Relaxed point defects in ZrSnO4 (Cmmm)

Each is one defect in a periodic cell, named by the atoms that it adds and removes. Nearby atoms may have rearranged, and its site needn't be the most stable one. Unless it was free, the lattice is the bulk crystal's, which may come from another functional.

One interstitial B atom (BO48Sn12Zr12, charge +2, atomic moments summing to 0.9 μB), loosely relaxed in r2SCAN:
73
Lattice="6.7989 -6.8659 0 6.7989 6.8659 0 6.7989 0 9.654" pbc="T T T"
O 6.812 -4.754 0.009
Zr 10.179 -3.432 0.009
Zr 10.179 3.436 0.01
O 6.811 4.758 0.009
Zr 0.115 0.002 0.058
O 10.256 -1.347 0.186
O 10.256 1.35 0.184
Sn 3.499 0.002 1.536
O 5.567 0.001 1.539
O 4.732 -3.406 1.617
Sn 6.79 -3.427 1.61
O 8.851 -3.444 1.618
O 1.431 0.001 1.635
O 8.211 0.002 1.6
O 4.731 3.409 1.618
Sn 6.79 3.432 1.61
O 8.85 3.446 1.617
Sn 10.3 0.002 1.723
O 12.374 0.001 1.674
O 10.222 -5.549 3.139
O 10.223 5.551 3.137
Zr 10.178 -3.422 3.213
O 6.801 -2.098 3.21
O 13.62 -2.101 3.246
Zr 6.899 0.002 3.169
Zr 13.721 0.002 3.231
O 6.8 2.101 3.21
O 13.62 2.105 3.245
Zr 10.178 3.424 3.212
O 10.191 -1.34 3.263
O 10.192 1.342 3.264
Sn 3.641 0 4.631
O 12.191 0.001 4.634
O 11.494 -3.569 4.847
O 8.834 -3.405 4.83
Sn 13.562 -3.445 4.83
O 5.583 0.001 4.835
O 8.177 0.002 4.828
Sn 10.166 0.001 4.823
O 8.834 3.406 4.828
Sn 13.562 3.447 4.83
O 11.493 3.572 4.846
O 14.843 0.004 5.146
O 16.625 -1.17 6.279
O 16.63 1.17 6.287
Zr 10.143 -3.423 6.428
O 6.838 -2.103 6.437
O 13.419 -2.101 6.429
O 10.346 -1.315 6.444
Zr 13.046 0.001 6.425
B 15.617 0.001 6.386
O 10.345 1.317 6.444
O 6.838 2.106 6.437
O 13.419 2.104 6.429
Zr 10.142 3.426 6.428
Zr 6.902 0.001 6.45
O 14.847 0.001 7.61
O 11.489 -3.569 8.022
Sn 13.561 -3.44 8.037
O 15.64 -3.404 8.031
O 8.204 0.002 8.047
Sn 13.561 3.443 8.037
O 15.64 3.407 8.031
O 11.489 3.573 8.021
Sn 10.185 0.002 8.076
O 19.241 0.004 8.066
O 12.209 0.002 8.229
Sn 17.258 0.001 8.293
O 13.631 -2.094 9.622
O 10.201 -1.337 9.641
Zr 13.735 0.002 9.633
O 10.202 1.342 9.641
O 13.63 2.098 9.622

One interstitial B atom (BO96Sn24Zr24, charge +3), loosely relaxed in r2SCAN:
145
Lattice="-13.5979 0 0 -6.7989 -6.8659 9.654 -6.7989 6.8659 9.654" pbc="T T T"
Zr -13.563 -0.003 0.015
O -12.258 0 1.614
Sn -10.201 0.002 1.602
O -8.122 -0.02 1.597
O -5.463 -0.031 1.602
Sn -3.394 0.021 1.65
O -1.333 0.028 1.6
O -13.602 -2.092 3.194
O -6.803 -2.124 3.24
O -10.194 -1.341 3.195
O -3.396 -1.31 3.239
Zr -13.609 0.011 3.218
Zr -6.782 -0.018 3.248
O -10.181 1.313 3.218
O -3.377 1.346 3.243
O -13.578 2.116 3.201
O -6.781 2.086 3.223
O -15.647 -3.424 4.826
Sn -13.587 -3.383 4.801
O -4.737 -3.436 4.839
Sn -16.99 0.017 4.845
O -14.924 0.028 4.839
O -12.262 0.014 4.832
Sn -10.209 -0.049 4.801
O -8.149 -0.009 4.825
O -5.461 0.003 4.838
Sn -13.521 3.409 4.797
O -11.473 3.369 4.844
Zr -10.01 3.263 6.347
Zr -16.99 -3.42 6.438
Zr -10.194 -3.425 6.442
O -13.59 -2.095 6.436
O -6.81 -2.119 6.443
O -16.986 -1.315 6.442
O -10.206 -1.338 6.435
Zr -13.602 -0.007 6.442
Zr -6.806 -0.014 6.437
O -16.986 1.341 6.442
O -10.222 1.282 6.448
O -6.85 2.112 6.425
Zr -17.007 3.44 6.43
O -13.556 2.17 6.465
O -11.61 3.878 7.939
O -18.324 -3.446 8.036
O -15.636 -3.434 8.037
O -11.533 -3.425 8.047
Sn -6.798 -3.444 8.045
O -19.069 0.012 8.035
Sn -16.998 0.011 8.045
O -12.263 -0.008 8.047
O -8.16 0.001 8.037
O -18.329 3.434 8.036
Sn -6.786 3.431 8.04
O -15.668 3.475 8.036
O -8.885 3.453 8.042
O -8.871 -3.462 8.055
Sn -13.586 -3.396 8.061
O -14.925 0.029 8.055
Sn -10.21 -0.037 8.061
Sn -13.684 3.342 8.124
O -16.976 -5.548 9.644
O -20.388 -4.764 9.647
O -13.534 -4.807 9.612
Zr -16.98 -3.435 9.625
O -6.798 -2.106 9.645
O -16.998 -1.327 9.645
Zr -6.815 0.002 9.625
O -17.005 1.331 9.647
O -10.261 1.374 9.612
O -6.819 2.115 9.644
O -6.804 4.753 9.648
O -16.993 5.546 9.648
O -10.267 -5.514 9.689
Zr -10.206 -3.39 9.667
O -13.578 -2.133 9.682
O -10.218 -1.3 9.682
Zr -13.59 -0.043 9.667
O -13.528 2.081 9.689
Zr -17.032 3.436 9.669
Zr -10.157 3.48 9.708
O -13.642 4.72 9.674
O -10.154 5.578 9.673
Zr -13.638 6.818 9.707
O -15.639 -3.459 11.248
Sn -20.383 -3.43 11.244
O -18.319 -3.44 11.241
O -19.074 0.007 11.241
Sn -17.01 -0.003 11.243
O -8.157 0.027 11.248
Sn -13.569 -3.48 11.269
O -11.505 -3.435 11.298
O -8.841 -3.42 11.251
O -14.954 -0.014 11.251
O -12.291 0.001 11.297
Sn -10.227 0.047 11.269
Sn -20.394 3.432 11.256
O -18.337 3.433 11.269
O -15.665 3.405 11.254
Sn -13.603 3.412 11.304
O -11.535 3.464 11.256
O -8.875 3.453 11.253
Zr -17.002 -3.442 12.817
Zr -20.392 0.009 12.816
Zr -10.128 -3.406 12.878
O -20.34 -2.104 12.877
O -13.594 -2.129 12.863
O -17.053 -1.329 12.877
O -10.202 -1.305 12.863
Zr -13.667 -0.028 12.877
O -17.017 1.317 12.855
O -10.216 1.347 12.878
O -20.414 2.12 12.872
O -13.62 2.087 12.897
Zr -16.986 3.422 12.872
Zr -10.216 3.451 12.903
O -15.617 -3.404 14.44
O -21.776 -0.028 14.438
O -22.372 -3.351 14.533
Sn -13.534 -3.437 14.468
O -11.49 -3.428 14.466
O -15.021 -0.083 14.533
Sn -17.074 0.024 14.451
O -12.306 -0.005 14.466
Sn -10.262 0.004 14.468
O -19.122 0.064 14.498
O -18.333 3.419 14.486
O -15.671 3.405 14.494
Sn -13.605 3.415 14.5
Zr -20.585 0.17 16
O -13.598 -2.123 16.084
O -19.998 -2.007 16.146
O -17.396 -1.426 16.147
O -23.795 -1.311 16.084
Zr -13.587 -0.008 16.084
O -23.744 1.321 16.079
O -17.04 1.262 16.118
O -13.609 2.092 16.096
O -20.373 2.151 16.101
B -18.697 -1.716 16.846
O -18.985 -0.445 17.593
O -25.864 -0.002 17.691
Sn -23.809 0.001 17.694
O -21.71 -0.02 17.696
O -14.927 -0.043 17.69
Sn -16.911 0.091 17.778

One interstitial Cl atom (ClO48Sn12Zr12, charge -1), loosely relaxed in r2SCAN:
73
Lattice="6.7989 -6.8659 0 6.7989 6.8659 0 6.7989 0 9.654" pbc="T T T"
O 6.532 -2.055 0.019
O 10.405 -1.264 0.016
Zr 6.695 0.075 0.006
O 10.2 1.385 0.004
O 6.746 2.172 0.019
Zr 10.123 3.507 0.029
O 6.801 4.796 0.026
O 3.762 1.282 0.251
O 8.839 -3.407 1.521
O 1.386 0.046 1.546
O 8.153 0.009 1.526
O 4.679 -3.414 1.646
Sn 6.756 -3.374 1.594
Sn 10.239 0.017 1.573
Sn 6.769 3.475 1.628
O 8.822 3.467 1.625
Sn 3.457 -0.072 1.666
O 5.524 -0.054 1.732
O 12.314 0.068 1.658
O 4.731 3.458 1.656
Zr 10.135 -3.461 3.176
O 6.842 -2.075 3.212
O 13.642 -2.074 3.217
O 10.151 -1.341 3.167
Zr 6.926 0.041 3.222
Zr 13.723 0.042 3.208
O 10.152 1.315 3.179
O 6.837 2.151 3.236
O 13.634 2.152 3.194
O 10.153 -5.553 3.251
Zr 10.136 3.406 3.256
O 10.153 5.528 3.262
O 12.323 -0.052 4.702
Sn 6.765 -3.391 4.802
O 8.819 -3.4 4.804
O 11.477 -3.413 4.787
Sn 13.553 -3.375 4.834
Sn 10.257 -0.073 4.759
O 5.515 0.064 4.774
O 11.526 3.459 4.779
Sn 3.442 0.017 4.861
O 8.186 0.044 4.881
O 14.955 0.012 4.898
O 8.836 3.463 4.908
O 10.547 1.284 6.172
O 10.199 -5.48 6.427
Zr 10.117 -3.36 6.402
O 6.803 -2.069 6.403
O 13.344 -2.056 6.411
Zr 6.781 0.017 6.432
Zr 13.506 0.075 6.423
O 13.549 2.171 6.41
O 10.389 5.597 6.417
O 10.183 -1.282 6.458
O 6.778 2.165 6.45
Zr 10.249 3.302 6.459
O 11.381 -3.461 8.04
Sn 13.342 -3.426 8.041
O 8.097 -0.091 8.042
O 12.215 0.059 8.037
Sn 16.992 0.068 8.041
O 19.072 0.131 8.039
Sn 10.146 0.218 8.039
O 14.872 0.215 8.043
O 9.42 2.172 8.044
Sn 13.6 3.496 8.041
O 15.614 3.463 8.044
O 11.597 3.576 8.04
Cl 15.467 -2.371 8.057
O 13.573 -4.702 9.633
O 10.182 -1.281 9.624
Zr 20.374 0.017 9.65
Zr 10.26 3.299 9.629

One interstitial Cl atom (ClO48Sn12Zr12, charge +3), loosely relaxed in r2SCAN:
73
Lattice="6.7989 -6.8659 0 6.7989 6.8659 0 6.7989 0 9.654" pbc="T T T"
O 6.87 -4.901 0.006
Zr 10.076 -3.52 0.024
Zr 3.408 -3.387 0.023
O 6.894 -2.247 0.026
O 3.292 -1.263 0.017
O 10.167 -1.283 0.023
Zr 12.273 -1.229 0.027
Zr 6.766 -0.093 0.024
O 3.595 1.344 0.021
O 10.186 1.339 0.024
O 6.774 2.012 0.025
O 7.134 4.59 0.021
O 4.839 3.768 1.454
O 4.793 -3.421 1.598
O 5.48 -0.115 1.636
O 12.135 -0.08 1.649
O 8.077 0.019 1.635
O 8.883 -3.507 1.663
Sn 6.825 -3.423 1.721
Sn 3.46 0.024 1.661
Sn 10.063 0.147 1.712
Sn 6.916 3.283 1.657
O 8.948 3.322 1.673
O 8.195 -6.674 1.824
O 10.352 -5.469 3.215
Zr 10.288 -3.343 3.248
O 13.679 -2.14 3.186
Zr 13.52 -0.024 3.243
O 10.174 5.57 3.235
O 6.864 -2.111 3.28
O 10.11 -1.259 3.253
Zr 6.78 -0.036 3.274
O 10.206 1.385 3.315
O 6.761 2.072 3.266
O 13.529 2.105 3.266
Zr 10.283 3.487 3.268
Sn 10.154 -6.814 4.806
O 8.934 -3.431 4.813
O 11.599 -3.335 4.83
O 5.424 -0.057 4.844
O 14.899 0.043 4.809
Sn 6.87 3.433 4.828
Sn 6.869 -3.431 4.871
O 12.225 -0.056 4.857
O 8.092 0.041 4.898
Sn 10.159 0.05 4.89
O 8.935 3.434 4.885
O 11.6 3.526 4.881
O 10.216 -5.481 6.388
Zr 10.275 -3.379 6.433
O 13.668 -2.112 6.419
Zr 6.688 -0.027 6.429
Zr 13.583 -0.035 6.409
O 6.738 2.1 6.439
O 13.559 2.076 6.435
O 10.115 5.609 6.449
O 6.887 -2.131 6.517
O 10.139 -1.286 6.479
O 10.33 1.391 6.494
Zr 10.28 3.527 6.452
O 8.167 0.23 7.94
O 15.68 -3.501 8.04
Sn 13.62 -3.416 7.981
Sn 10.287 0.026 8.047
Sn 16.86 0.146 7.993
Sn 13.71 3.283 8.046
O 15.743 3.315 8.029
O 11.588 -3.41 8.097
O 12.292 -0.119 8.059
O 18.937 -0.088 8.05
O 14.875 0.02 8.065
O 11.635 3.764 8.244
Cl 7.764 0.546 9.636

One interstitial Cl atom (ClO48Sn12Zr12, atomic moments summing to 0.9 μB), loosely relaxed in r2SCAN:
73
Lattice="6.7989 -6.8659 0 6.7989 6.8659 0 6.7989 0 9.654" pbc="T T T"
Zr 6.801 -6.85 0.006
O 6.543 -2.07 0.021
O 10.428 -1.264 0.026
Zr 6.744 0.056 0.01
O 10.208 1.37 0.012
O 6.761 2.154 0.01
Zr 3.466 3.381 0.007
Zr 10.115 3.47 0.033
O 6.793 4.789 0.017
O 3.632 1.281 0.082
O 8.838 -3.385 1.526
O 8.169 -0.014 1.544
O 4.675 -3.433 1.643
Sn 6.749 -3.384 1.599
O 1.391 0.039 1.561
Sn 3.455 -0.028 1.637
Sn 10.252 0.022 1.595
O 4.724 3.415 1.643
Sn 6.767 3.462 1.623
O 8.814 3.46 1.628
O 5.512 0.019 1.684
O 12.324 0.072 1.653
O 10.159 -5.54 3.223
Zr 10.134 -3.44 3.192
O 6.808 -2.075 3.216
O 13.608 -2.075 3.214
O 10.19 -1.326 3.194
Zr 6.909 0.039 3.217
Zr 13.709 0.039 3.211
O 10.158 1.325 3.208
O 6.841 2.149 3.234
O 13.641 2.149 3.196
Zr 10.133 3.427 3.236
O 10.191 5.54 3.236
O 12.311 0.02 4.745
Sn 6.767 -3.404 4.806
O 8.814 -3.406 4.802
O 11.473 -3.434 4.787
Sn 13.547 -3.384 4.83
Sn 3.453 0.021 4.834
Sn 10.255 -0.031 4.794
O 5.526 0.072 4.779
O 11.523 3.416 4.786
O 8.189 0.038 4.868
O 14.968 -0.015 4.886
O 8.838 3.483 4.905
O 10.428 1.281 6.345
O 10.207 -5.498 6.419
Zr 10.115 -3.397 6.398
O 6.793 -2.077 6.412
O 13.339 -2.069 6.408
O 10.204 -1.314 6.434
Zr 6.802 0.016 6.426
Zr 13.543 0.055 6.421
O 6.764 2.156 6.443
O 13.56 2.154 6.42
Zr 10.266 3.378 6.424
O 10.432 5.604 6.406
O 11.37 -3.476 8.042
Sn 13.328 -3.45 8.042
Cl 15.454 -2.319 8.038
O 8.153 -0.031 8.043
O 12.262 0.017 8.042
Sn 10.199 0.051 8.041
Sn 17.049 0.079 8.045
O 19.107 0.126 8.043
O 14.933 0.159 8.042
O 9.173 2.447 8.046
O 11.57 3.524 8.042
Sn 13.592 3.476 8.042
O 15.611 3.465 8.042
O 13.56 -4.71 9.64
O 10.205 -1.313 9.651

One interstitial Cl atom (ClO48Sn12Zr12, charge +2, atomic moments summing to 0.9 μB), loosely relaxed in r2SCAN:
73
Lattice="6.7989 -6.8659 0 6.7989 6.8659 0 6.7989 0 9.654" pbc="T T T"
Zr 10.184 -3.439 0.026
O 3.394 -1.328 0.015
Zr 6.78 -0.017 0.03
O 3.465 1.307 0.015
O 6.763 2.107 0.004
Zr 10.176 3.456 0.022
O 6.809 4.757 0.021
Zr 6.821 6.843 0.027
O 6.732 -4.801 0.083
O 10.241 1.362 0.07
O 4.724 -3.369 1.614
Sn 6.783 -3.425 1.624
O 8.843 -3.431 1.612
O 5.471 -0.063 1.622
O 1.352 -0.001 1.625
Sn 3.412 -0.008 1.613
O 8.144 -0.002 1.603
Sn 10.206 -0.007 1.62
O 12.263 -0.05 1.617
Sn 6.787 3.441 1.617
O 8.849 3.435 1.633
O 4.731 3.484 1.62
O 10.262 -5.497 3.153
Zr 10.173 -3.41 3.21
O 6.8 -2.104 3.221
O 10.184 -1.324 3.217
Zr 6.815 -0.023 3.215
Zr 13.608 0.007 3.211
O 10.23 1.327 3.233
O 6.752 2.071 3.167
O 13.528 2.127 3.222
Zr 10.212 3.451 3.207
O 13.626 -2.129 3.278
O 10.165 5.568 3.277
Sn 10.239 -6.718 4.771
Sn 6.788 -3.401 4.811
O 8.843 -3.447 4.834
O 11.501 -3.446 4.838
O 5.48 0.024 4.836
O 8.15 0.014 4.831
Sn 10.201 -0.038 4.812
O 12.267 -0.015 4.841
O 14.948 0.261 4.77
O 8.827 3.242 4.806
Sn 6.722 3.303 4.775
O 11.509 3.447 4.865
O 6.803 -2.105 6.443
Cl 15.296 -1.716 6.445
O 10.19 -1.327 6.448
Zr 6.831 -0.026 6.442
Zr 13.534 0.208 6.412
O 10.267 1.249 6.441
O 6.772 2.094 6.439
O 13.525 2.185 6.45
O 10.304 5.591 6.432
O 10.221 -5.526 6.452
Zr 10.163 -3.405 6.45
O 13.489 -2.158 6.458
Zr 10.258 3.226 6.478
O 12.283 -0.013 8.026
O 11.524 3.448 8.05
O 15.642 -3.694 8.12
Sn 13.553 -3.58 8.12
O 11.514 -3.456 8.055
O 8.151 0.015 8.057
Sn 10.206 -0.031 8.08
O 19.091 0.015 8.054
Sn 17.07 0.13 8.115
O 14.965 0.192 8.085
O 15.641 3.42 8.06
Sn 13.59 3.472 8.078
O 13.627 -2.134 9.614
O 16.966 -1.303 9.612

One interstitial Cl atom (ClO96Sn24Zr24, charge +1), loosely relaxed in r2SCAN:
145
Lattice="-13.5979 0 0 -6.7989 -6.8659 9.654 -6.7989 6.8659 9.654" pbc="T T T"
O -1.335 -0.054 1.593
O -12.254 -0.004 1.604
Sn -10.188 -0.002 1.585
O -8.126 -0.019 1.599
O -5.458 -0.003 1.609
Sn -3.396 -0.027 1.622
O -13.665 2.066 3.139
O -13.596 -2.111 3.193
O -6.801 -2.105 3.223
O -10.206 -1.329 3.192
O -3.404 -1.335 3.224
Zr -13.604 -0.028 3.203
Zr -6.801 0.002 3.219
O -10.153 1.305 3.193
O -3.395 1.314 3.218
O -6.818 2.107 3.231
O -15.661 -3.415 4.827
Sn -13.603 -3.405 4.793
O -8.873 -3.429 4.823
O -14.929 -0.011 4.824
O -12.258 -0.004 4.816
Sn -10.199 -0.035 4.793
O -8.141 -0.023 4.825
O -5.467 -0.001 4.826
Sn -3.403 -0.006 4.828
O -11.562 3.139 4.758
Sn -13.641 3.291 4.767
O -15.679 3.4 4.824
Sn -6.814 3.432 4.835
O -4.748 3.428 4.83
O -8.891 3.421 4.851
Zr -17.003 -3.43 6.436
Zr -10.207 -3.402 6.435
O -13.585 -2.112 6.436
O -6.806 -2.116 6.435
O -16.997 -1.325 6.436
O -10.216 -1.327 6.436
Zr -13.594 -0.034 6.436
Zr -6.799 -0.01 6.434
O -10.163 1.241 6.435
O -17.001 1.315 6.436
O -13.632 2.074 6.435
O -6.825 2.105 6.435
Zr -10.195 3.229 6.436
Zr -17.022 3.42 6.435
O -18.335 -3.439 8.044
O -15.661 -3.415 8.044
O -8.873 -3.429 8.047
Sn -6.801 -3.435 8.044
O -19.065 -0.001 8.043
Sn -17 -0.005 8.044
O -14.929 -0.011 8.048
O -8.141 -0.022 8.044
O -18.347 3.428 8.04
O -15.679 3.4 8.047
O -8.891 3.42 8.019
Sn -6.814 3.432 8.034
Sn -13.604 -3.405 8.078
O -11.545 -3.437 8.054
O -12.258 -0.002 8.055
Sn -10.199 -0.033 8.077
O -11.562 3.136 8.112
Sn -13.642 3.289 8.104
O -16.983 -5.546 9.638
Zr -17 -3.441 9.649
O -6.802 -2.105 9.646
O -17 -1.335 9.647
Zr -6.801 0.002 9.65
O -6.817 2.107 9.639
O -13.552 4.735 9.601
O -6.812 4.754 9.635
O -16.99 5.536 9.635
O -10.251 5.56 9.602
Zr -20.38 -6.862 9.655
Zr -13.585 -6.861 9.656
O -10.133 -5.506 9.733
O -6.809 -4.754 9.655
O -13.654 -4.744 9.677
Zr -10.198 -3.412 9.668
O -13.595 -2.111 9.678
O -10.205 -1.329 9.678
Zr -13.603 -0.028 9.668
O -16.994 1.314 9.655
O -10.153 1.305 9.678
O -13.666 2.066 9.732
Zr -17.022 3.422 9.655
Zr -10.216 3.424 9.656
Sn -20.402 -3.411 11.249
Sn -16.996 -0.027 11.249
Sn -20.413 3.428 11.241
O -15.667 3.478 11.247
O -18.341 -3.435 11.26
O -15.677 -3.419 11.27
Sn -13.614 -3.438 11.284
O -11.549 -3.437 11.266
O -8.866 -3.386 11.278
O -14.934 -0.053 11.278
O -19.058 -0.004 11.261
O -12.253 -0.004 11.266
Sn -10.187 -0.001 11.285
O -8.125 -0.018 11.27
O -18.348 3.431 11.259
O -11.543 3.431 11.264
O -8.878 3.445 11.255
Sn -13.604 3.454 11.275
O -16.935 1.361 12.793
O -20.448 2.121 12.848
Zr -17.015 -3.443 12.868
Zr -10.223 -3.443 12.868
O -20.35 -2.13 12.923
O -13.609 -2.111 12.89
O -17.049 -1.308 12.924
O -10.192 -1.328 12.889
Zr -20.385 0.004 12.868
Zr -13.579 0.004 12.869
O -10.185 1.319 12.887
O -13.606 2.112 12.87
Zr -10.202 3.425 12.875
Zr -16.998 3.455 12.857
Sn -16.959 0.138 14.421
O -19.039 0.29 14.413
Sn -23.787 -0.007 14.49
O -21.709 0.006 14.506
O -14.922 0.026 14.478
O -12.254 -0.002 14.485
O -18.344 3.43 14.471
Sn -13.601 3.431 14.48
O -11.536 3.426 14.481
O -20.518 -2.183 16.091
O -13.613 -2.104 16.089
Cl -18.701 -1.719 16.091
O -23.788 -1.335 16.089
O -16.883 -1.255 16.091
Zr -13.58 0.006 16.089
Zr -20.405 0.198 16.089
O -23.774 1.321 16.09
O -16.969 1.355 16.089
O -13.6 2.112 16.089
O -20.442 2.184 16.09
O -25.854 -0.002 17.694
Sn -23.789 -0.007 17.689
O -21.71 0.006 17.672
O -14.924 0.027 17.7
Sn -16.962 0.139 17.758
O -19.041 0.292 17.766

One interstitial C atom (CO48Sn12Zr12, charge +2), loosely relaxed in r2SCAN:
73
Lattice="6.7989 -6.8659 0 6.7989 6.8659 0 6.7989 0 9.654" pbc="T T T"
O 6.862 -4.835 0.016
Zr 3.379 -3.301 0.007
O 6.861 -2.182 0.01
O 10.242 -1.264 0.029
O 6.711 4.694 0.043
Sn 6.778 -3.507 1.619
O 8.873 -3.512 1.633
O 4.715 -3.418 1.648
O 5.61 -0.04 1.609
O 8.21 -0.027 1.619
O 12.314 0.036 1.587
Sn 10.246 0.094 1.591
Sn 3.954 0.97 1.551
O 4.647 3.017 1.585
Sn 6.768 3.339 1.616
O 8.822 3.399 1.612
O 8.166 6.375 1.757
C 2.592 -0.539 2.086
O 9.798 5.575 3.066
O 6.864 -2.172 3.209
O 13.408 -2.192 3.203
O 10.28 -1.254 3.192
Zr 6.902 -0.081 3.236
O 6.797 2.037 3.24
O 13.588 2.027 3.223
Zr 10.136 3.34 3.201
Zr 10.124 -3.286 3.324
Zr 13.415 -0.078 3.318
O 10.22 1.323 3.253
O 10.266 -5.395 3.463
Sn 13.554 -3.479 4.84
O 5.435 -0.111 4.761
O 14.915 -0.034 4.79
O 8.832 3.437 4.82
Sn 13.567 3.389 4.831
O 11.505 3.504 4.759
O 8.828 -3.401 4.862
O 11.496 -3.376 4.868
O 8.15 -0.032 4.859
Sn 10.182 0.011 4.864
O 12.229 -0.032 4.904
Sn 16.981 0.071 4.909
O 6.756 -2.151 6.44
O 13.576 -2.143 6.44
O 10.189 -1.322 6.418
Zr 6.768 -0.061 6.413
O 10.214 1.341 6.429
O 6.752 2.052 6.431
O 13.545 2.071 6.431
Zr 10.219 3.448 6.401
O 10.209 5.577 6.44
O 10.216 -5.511 6.481
Zr 10.184 -3.41 6.494
Zr 13.62 -0.05 6.476
Sn 13.563 -3.493 8.035
O 15.621 -3.375 7.969
O 8.111 -0.051 8.012
Sn 10.208 -0.03 8.016
O 14.988 -0.028 8.028
O 11.528 -3.461 8.063
O 12.305 -0.029 8.078
O 19.076 -0.033 8.071
Sn 17.028 0.059 8.064
Sn 13.556 3.384 8.054
O 15.616 3.418 8.059
O 11.489 3.498 8.052
O 10.12 1.467 9.407
O 10.201 -1.324 9.542
Zr 16.846 -3.275 9.558
Zr 13.711 -0.085 9.63
Zr 13.591 6.79 9.585
O 17.022 1.367 9.651
O 13.567 2.036 9.651

One interstitial C atom (CO48Sn12Zr12), loosely relaxed in r2SCAN:
73
Lattice="6.7989 -6.8659 0 6.7989 6.8659 0 6.7989 0 9.654" pbc="T T T"
O 3.393 -1.382 0.036
O 3.448 1.253 0.018
Zr 10.212 3.345 0
Zr 3.42 3.354 0.014
O 6.836 4.76 0.004
O 10.281 -1.413 0.072
Zr 0.073 0.007 0.05
Zr 6.526 0.027 0.127
O 6.617 2.131 0.054
O 8.084 -0.004 1.546
O 8.862 -3.468 1.595
O 4.744 -3.44 1.612
Sn 6.806 -3.418 1.604
Sn 3.368 -0.056 1.644
O 1.355 -0.011 1.627
Sn 10.186 -0.037 1.604
O 12.28 -0.018 1.583
O 4.724 3.413 1.649
Sn 6.785 3.447 1.627
O 8.853 3.362 1.582
O 5.406 -0.025 1.756
O 10.188 -5.574 3.221
Zr 10.18 -3.475 3.227
O 6.835 -2.105 3.219
O 13.614 -2.116 3.223
O 10.152 -1.355 3.21
Zr 13.608 0.007 3.229
O 10.159 1.279 3.206
O 6.833 2.108 3.23
O 13.611 2.111 3.195
Zr 10.181 3.392 3.21
O 10.184 5.489 3.225
Zr 6.876 0.011 3.251
O 8.856 -3.481 4.846
Sn 6.798 -3.439 4.813
O 11.537 -3.444 4.818
Sn 13.6 -3.429 4.836
O 5.518 0.028 4.81
O 8.176 -0.006 4.844
Sn 10.209 -0.046 4.82
O 12.237 -0.035 4.758
O 14.932 -0.005 4.754
O 11.544 3.324 4.765
O 8.868 3.418 4.848
Sn 10.207 6.822 4.826
O 10.522 5.425 6.308
O 10.267 -5.589 6.404
Zr 10.209 -3.5 6.436
O 6.823 -2.118 6.434
O 13.562 -2.104 6.448
O 10.18 -1.382 6.413
Zr 6.849 -0.009 6.407
Zr 13.466 0.02 6.415
O 10.254 1.264 6.437
O 6.819 2.105 6.441
O 13.539 2.117 6.42
Zr 10.243 3.384 6.417
C 15.361 -0.094 7.459
O 11.543 -3.463 8.047
Sn 13.612 -3.428 8.041
O 15.684 -3.415 8.032
Sn 10.169 -0.088 8.044
O 8.163 -0.001 8.045
Sn 17.301 -0.189 8.069
O 12.178 -0.128 8.063
O 19.219 -0.013 8.062
O 11.543 3.439 8.056
Sn 13.599 3.428 8.057
O 15.654 3.358 8.051
O 14.663 0.563 8.269
O 13.607 -2.068 9.636
O 13.628 -4.742 9.651
O 17.09 1.253 9.653

One interstitial C atom (CO48Sn12Zr12, charge +1, atomic moments summing to 0.8 μB), loosely relaxed in r2SCAN:
73
Lattice="6.7989 -6.8659 0 6.7989 6.8659 0 6.7989 0 9.654" pbc="T T T"
O 3.477 -1.375 0.019
O 10.252 -1.394 0.014
Zr 0.062 0.004 0.015
O 3.51 1.244 0.011
Zr 3.449 3.35 0.011
O 6.831 4.76 0.001
O 6.522 2.143 0.083
Zr 6.503 0.026 0.168
O 8.082 0.012 1.517
O 8.864 -3.487 1.565
O 4.746 -3.442 1.63
Sn 6.809 -3.427 1.602
Sn 3.382 -0.063 1.64
O 1.377 -0.019 1.571
Sn 10.204 -0.04 1.583
O 12.302 -0.037 1.604
O 8.856 3.361 1.556
Sn 6.781 3.455 1.631
O 4.71 3.459 1.675
O 5.41 -0.046 1.795
O 10.134 -5.587 3.231
Zr 10.145 -3.473 3.225
O 6.86 -2.118 3.221
O 13.661 -2.118 3.231
O 10.096 -1.359 3.185
Zr 13.693 -0.001 3.172
O 10.134 1.278 3.184
O 6.833 2.094 3.222
O 13.645 2.096 3.203
Zr 10.158 3.386 3.208
O 10.125 5.496 3.237
Zr 6.902 -0.003 3.266
O 12.21 -0.058 4.623
O 11.528 -3.466 4.804
Sn 10.188 -0.052 4.784
O 5.508 0 4.811
Sn 6.795 3.409 4.829
O 11.537 3.356 4.766
Sn 13.592 3.412 4.826
Sn 10.202 6.823 4.832
O 8.853 -3.482 4.876
O 8.181 -0.011 4.863
O 14.888 -0.014 4.883
O 8.864 3.386 4.856
Zr 13.299 -0.023 6.278
Zr 10.22 -3.5 6.44
O 6.818 -2.134 6.437
O 13.547 -2.108 6.426
O 10.28 -1.369 6.407
Zr 6.853 -0.022 6.41
O 10.338 1.241 6.42
O 6.815 2.093 6.442
O 13.511 2.07 6.433
Zr 10.234 3.361 6.417
O 10.408 5.449 6.36
O 10.256 -5.618 6.454
C 15.192 -0.021 7.675
O 11.553 -3.466 8.039
O 15.688 -3.454 8.037
Sn 13.622 -3.431 8.038
Sn 17.292 -0.177 8.03
Sn 10.206 -0.083 8.042
O 8.191 -0.008 8.036
O 19.218 -0.04 8.043
O 11.538 3.457 8.035
O 12.283 -0.079 8.051
Sn 13.594 3.416 8.062
O 15.66 3.385 8.054
O 14.835 0.862 8.416
O 13.61 -4.748 9.647
O 13.603 -2.062 9.631
O 17.144 1.242 9.62
Zr 17.035 3.346 9.652
